Relaxed crystal structures

Hg4TeS3 (Pmn21), relaxed in r2SCAN:
{"group": "Pmn2_1", "cell": {"a": 8.591, "b": 7.449, "c": 7.047}, "sites": [["Hg", "2a", 0, 0.1526, 0], ["Hg", "2a", 0, 0.8064, 0.4662], ["Hg", "4b", 0.2366, 0.6562, 0.9588], ["Te", "2a", 0, 0.163, 0.5984], ["S", "2a", 0, 0.8214, 0.0989], ["S", "4b", 0.2467, 0.3351, 0.0947]]}

Bi2TeS2 (R3m), relaxed in r2SCANh:
{"group": "R3m", "cell": {"a": 4.144, "c": 30.145}, "sites": [["Bi", "3a", 0, 0, 0], ["Bi", "3a", 0, 0, 0.2131], ["Te", "3a", 0, 0, 0.3933], ["S", "3a", 0, 0, 0.6055], ["S", "3a", 0, 0, 0.8346]]}

Ag2TeS (Cmc21), relaxed in r2SCAN:
{"group": "Cmc2_1", "cell": {"a": 4.554, "b": 10.391, "c": 8.426}, "sites": [["Ag", "4a", 0, 0.1117, 0], ["Ag", "4a", 0, 0.2785, 0.3083], ["Te", "4a", 0, 0.4783, 0.084], ["S", "4a", 0, 0.3258, 0.8496]]}

In2TeS4 (Pmma), relaxed in r2SCAN:
{"group": "Pmma", "cell": {"a": 13.415, "b": 6.895, "c": 4.251}, "sites": [["In", "4g", 0, 0.2794, 0], ["S", "4i", 0.1063, 0, 0.2495], ["S", "4j", 0.8841, 0.5, 0.2588], ["Te", "2e", 0.25, 0, 0.8912]]}

In2Te2S3 (Cm), no spin, relaxed in r2SCAN:
{"group": "Cm", "cell": {"a": 10.467, "b": 6.935, "c": 7.501, "beta": 131.57}, "sites": [["In", "4b", 0, 0.248, 0], ["Te", "2a", 0.0097, 0, 0.5113], ["Te", "2a", 0.6809, 0, 0.3925], ["S", "2a", 0.1619, 0, 0.9733], ["S", "2a", 0.3481, 0, 0.6828], ["S", "2a", 0.8432, 0, 0.0353]]}

Cu4TeS3 (P3m1), relaxed in r2SCAN:
{"group": "P3m1", "cell": {"a": 3.874, "c": 34.241}, "sites": [["S", "1a", 0, 0, 0], ["Cu", "1b", "1/3", "2/3", 0.0178], ["S", "1b", "1/3", "2/3", 0.0866], ["Cu", "1c", "2/3", "1/3", 0.0906], ["Cu", "1b", "1/3", "2/3", 0.1519], ["Te", "1a", 0, 0, 0.1837], ["S", "1a", 0, 0, 0.2547], ["Cu", "1c", "2/3", "1/3", 0.2723], ["S", "1c", "2/3", "1/3", 0.341], ["Cu", "1b", "1/3", "2/3", 0.3453], ["Cu", "1c", "2/3", "1/3", 0.4063], ["Te", "1a", 0, 0, 0.4381], ["S", "1a", 0, 0, 0.5092], ["Cu", "1b", "1/3", "2/3", 0.5267], ["S", "1b", "1/3", "2/3", 0.5954], ["Cu", "1c", "2/3", "1/3", 0.5998], ["Cu", "1b", "1/3", "2/3", 0.6607], ["Te", "1a", 0, 0, 0.6927], ["S", "1a", 0, 0, 0.7637], ["Cu", "1c", "2/3", "1/3", 0.7828], ["S", "1c", "2/3", "1/3", 0.8509], ["Cu", "1b", "1/3", "2/3", 0.851], ["Cu", "1c", "2/3", "1/3", 0.9189], ["S", "1a", 0, 0, 0.9384]]}
